Relaxed structures: Sb(0001) on LaScO3(001) (orthorhombic perovskite structure)

The metal film is strained to fit the substrate, and the learned potential PET-MAD placed it. DFT then relaxed the substrate's upper half and the film's two nearest planes, with the rest of the film rigid.

The substrate's slab alone (24 La, 72 O and 24 Sc atoms), relaxed in r2SCAN+rVV10:
120
Lattice="0 8.0714 0 -17.3272 0 0 0 0 33.0339" pbc="T T F"
O -13.614 4.114 5.5
O -7.838 4.114 5.5
O -2.062 4.114 5.5
O -13.614 8.003 5.502
O -7.839 8.003 5.502
O -2.063 8.003 5.502
O -17.057 2.022 5.806
O -11.281 2.022 5.806
O -5.505 2.022 5.806
La -14.643 2.023 6.149
La -8.867 2.023 6.149
La -3.091 2.023 6.149
La -14.63 6.058 6.321
La -8.854 6.058 6.321
La -3.079 6.058 6.321
Sc -11.798 0.083 6.372
Sc -6.022 0.083 6.372
Sc -0.246 0.083 6.372
Sc -11.798 3.96 6.371
Sc -6.022 3.96 6.371
Sc -0.246 3.96 6.371
O -17.178 6.058 6.53
O -11.402 6.058 6.53
O -5.627 6.058 6.53
O -15.697 0.295 7.516
O -9.921 0.295 7.516
O -4.145 0.295 7.516
O -15.696 3.757 7.514
O -9.921 3.757 7.514
O -4.145 3.757 7.514
O -12.661 0.357 8.128
O -6.885 0.357 8.128
O -1.109 0.357 8.128
O -12.662 3.684 8.126
O -6.886 3.684 8.126
O -1.11 3.684 8.126
O -14.203 6.056 8.607
O -8.427 6.056 8.607
O -2.651 6.056 8.607
La -17.074 2.021 9.157
La -11.298 2.021 9.157
La -5.522 2.021 9.157
Sc -14.451 4.042 9.165
Sc -8.675 4.042 9.165
Sc -2.899 4.042 9.165
La -11.743 6.056 9.18
La -5.967 6.056 9.18
La -0.192 6.056 9.18
Sc -14.451 8.07 9.166
Sc -8.675 8.07 9.166
Sc -2.899 8.07 9.166
O -14.624 2.02 9.693
O -8.848 2.02 9.693
O -3.073 2.02 9.693
O -16.147 4.453 10.339
O -10.371 4.453 10.339
O -4.596 4.453 10.339
O -16.147 7.654 10.339
O -10.371 7.654 10.339
O -4.596 7.654 10.339
O -13.251 4.5 10.844
O -7.475 4.5 10.844
O -1.699 4.5 10.844
O -13.252 7.611 10.845
O -7.476 7.611 10.845
O -1.7 7.611 10.845
O -11.756 2.019 11.5
O -5.98 2.019 11.5
O -0.204 2.019 11.5
Sc -11.571 4.046 12.024
Sc -5.795 4.046 12.024
Sc -0.02 4.046 12.024
La -14.633 6.056 12.012
La -8.857 6.056 12.012
La -3.081 6.056 12.012
Sc -11.571 8.064 12.024
Sc -5.795 8.064 12.024
Sc -0.02 8.064 12.024
La -14.198 2.02 12.051
La -8.422 2.02 12.051
La -2.646 2.02 12.051
O -17.088 6.055 12.599
O -11.313 6.055 12.599
O -5.537 6.055 12.599
O -15.565 0.365 13.073
O -9.79 0.365 13.073
O -4.014 0.365 13.073
O -15.566 3.674 13.074
O -9.79 3.674 13.074
O -4.014 3.674 13.074
O -12.829 0.292 13.664
O -7.053 0.292 13.664
O -1.277 0.292 13.664
O -12.83 3.746 13.662
O -7.054 3.746 13.662
O -1.278 3.746 13.662
O -14.297 6.055 14.687
O -8.521 6.055 14.687
O -2.745 6.055 14.687
Sc -14.697 0.08 14.826
Sc -8.921 0.08 14.826
Sc -3.146 0.08 14.826
Sc -14.698 3.959 14.826
Sc -8.922 3.959 14.826
Sc -3.146 3.959 14.826
La -11.75 6.056 14.879
La -5.974 6.056 14.879
La -0.198 6.056 14.879
La -11.761 2.02 15.023
La -5.985 2.02 15.023
La -0.209 2.02 15.023
O -14.174 2.02 15.382
O -8.398 2.02 15.382
O -2.622 2.02 15.382
O -16.516 4.107 15.689
O -10.74 4.107 15.689
O -4.965 4.107 15.689
O -16.515 8.003 15.69
O -10.74 8.003 15.69
O -4.964 8.003 15.69

The strained film alone (48 Sb atoms), relaxed in r2SCAN+rVV10:
48
Lattice="0 8.0714 0 -17.3272 0 0 0 0 33.0339" pbc="T T F"
Sb -16.971 2.019 17.798
Sb -12.639 2.019 17.798
Sb -8.308 2.019 17.798
Sb -3.976 2.019 17.798
Sb -14.805 6.055 17.798
Sb -10.473 6.055 17.798
Sb -6.142 6.055 17.798
Sb -1.81 6.055 17.798
Sb -14.806 3.375 19.242
Sb -10.474 3.375 19.242
Sb -6.142 3.375 19.242
Sb -1.81 3.375 19.242
Sb -16.971 7.411 19.242
Sb -12.64 7.411 19.242
Sb -8.308 7.411 19.242
Sb -3.976 7.411 19.242
Sb -14.806 0.861 21.461
Sb -10.474 0.861 21.461
Sb -6.142 0.861 21.461
Sb -1.811 0.861 21.461
Sb -16.972 4.896 21.461
Sb -12.64 4.896 21.461
Sb -8.308 4.896 21.461
Sb -3.977 4.896 21.461
Sb -16.972 2.206 22.972
Sb -12.64 2.206 22.972
Sb -8.308 2.206 22.972
Sb -3.977 2.206 22.972
Sb -14.806 6.242 22.972
Sb -10.474 6.242 22.972
Sb -6.142 6.242 22.972
Sb -1.811 6.242 22.972
Sb -14.806 3.551 25.243
Sb -10.474 3.551 25.243
Sb -6.142 3.551 25.243
Sb -1.811 3.551 25.243
Sb -16.972 7.587 25.243
Sb -12.64 7.587 25.243
Sb -8.308 7.587 25.243
Sb -3.977 7.587 25.243
Sb -14.806 0.861 26.753
Sb -10.474 0.861 26.753
Sb -6.142 0.861 26.753
Sb -1.811 0.861 26.753
Sb -16.972 4.896 26.753
Sb -12.64 4.896 26.753
Sb -8.308 4.896 26.753
Sb -3.977 4.896 26.753
